Relaxed point defects in Sc2SiO5 (C2/c)

Each is one defect in a periodic cell, named by the atoms that it adds and removes. Nearby atoms may have rearranged, and its site needn't be the most stable one. Unless it was free, the lattice is the bulk crystal's, which may come from another functional.

One interstitial He atom (HeO60Sc24Si12), relaxed in r2SCAN with the lattice free:
97
Lattice="-5.1556 0 8.5166 -6.8556 -9.6413 -0.0056 0 -19.2826 0" pbc="T T T"
Sc -0.683 -17.635 0.117
Sc -0.65 -11.217 0.125
Sc -0.679 -4.784 0.101
O -3.1 -13.382 0.536
O -3.111 -6.959 0.549
O -3.148 -19.823 0.579
O -0.735 -15.45 0.906
O -0.728 -9.021 0.902
O -0.738 -2.6 0.906
O -6.394 -22.322 1.136
O -6.426 -15.879 1.126
O -6.376 -9.444 1.097
O -2.519 -17.387 1.248
O -2.513 -10.954 1.243
O -2.517 -4.526 1.225
Sc -2.73 -21.741 1.318
Sc -2.722 -15.309 1.311
Sc -2.713 -8.882 1.301
O -5.042 -24.71 1.592
Si -3.484 -18.647 1.636
O -5.057 -18.257 1.593
Si -3.47 -12.224 1.605
O -5.05 -11.861 1.555
Si -3.463 -5.795 1.619
Si -5.941 -21.866 2.626
Si -5.948 -15.437 2.613
O -4.368 -15.069 2.64
Si -5.927 -9.006 2.595
O -4.354 -8.616 2.639
O -4.361 -21.502 2.677
Sc -6.688 -24.95 2.921
Sc -6.697 -18.524 2.93
Sc -6.681 -12.1 2.913
O -6.897 -20.595 2.988
O -6.894 -14.168 3.006
O -6.892 -7.746 2.983
O -3.035 -19.086 3.135
O -3.016 -12.681 3.096
O -2.985 -6.238 3.105
O -8.676 -25.092 3.325
O -8.682 -18.662 3.33
O -8.673 -12.242 3.326
O -6.31 -23.023 3.695
O -6.299 -16.6 3.683
O -6.263 -10.182 3.653
Sc -8.728 -27.276 4.115
Sc -8.761 -20.858 4.107
Sc -8.731 -14.425 4.131
Sc -3.254 -14.502 4.359
Sc -3.252 -8.059 4.361
Sc -3.22 -1.648 4.383
O -5.693 -12.314 4.812
O -5.667 -5.883 4.802
O -5.759 -18.735 4.851
O -3.311 -16.678 5.15
O -3.319 -10.251 5.151
O -3.307 -3.817 5.16
O -8.837 -9.866 5.324
O -9.008 -22.687 5.378
O -8.993 -16.241 5.388
O -5.087 -21.153 5.529
O -5.096 -14.748 5.483
O -5.099 -8.322 5.489
Sc -5.312 -16.805 5.571
Sc -5.296 -10.394 5.565
Sc -5.298 -3.955 5.57
O -7.663 -20.33 5.817
O -7.622 -7.391 5.826
Si -6.1 -19.923 5.898
O -7.62 -13.85 5.851
Si -6.04 -13.478 5.882
Si -6.038 -7.043 5.869
He -10.711 -28.378 6.371
Si -8.527 -23.119 6.867
O -6.944 -17.032 6.922
Si -8.529 -16.684 6.88
O -6.903 -10.689 6.931
Si -8.466 -10.282 6.851
O -6.946 -4.209 6.897
Sc -9.27 -20.035 7.183
Sc -9.268 -13.596 7.178
O -9.479 -11.511 7.219
Sc -9.255 -7.163 7.177
O -9.47 -24.389 7.265
O -9.467 -17.963 7.259
O -5.729 -19.507 7.424
O -5.558 -13.046 7.37
O -5.573 -6.6 7.36
O -11.256 -26.319 7.598
O -11.247 -19.892 7.597
O -11.259 -13.458 7.588
O -8.873 -21.955 7.937
O -8.9 -15.524 7.946
O -8.808 -9.094 7.897
Sc -11.312 -24.144 8.389
Sc -11.315 -17.7 8.387
Sc -11.346 -11.289 8.365
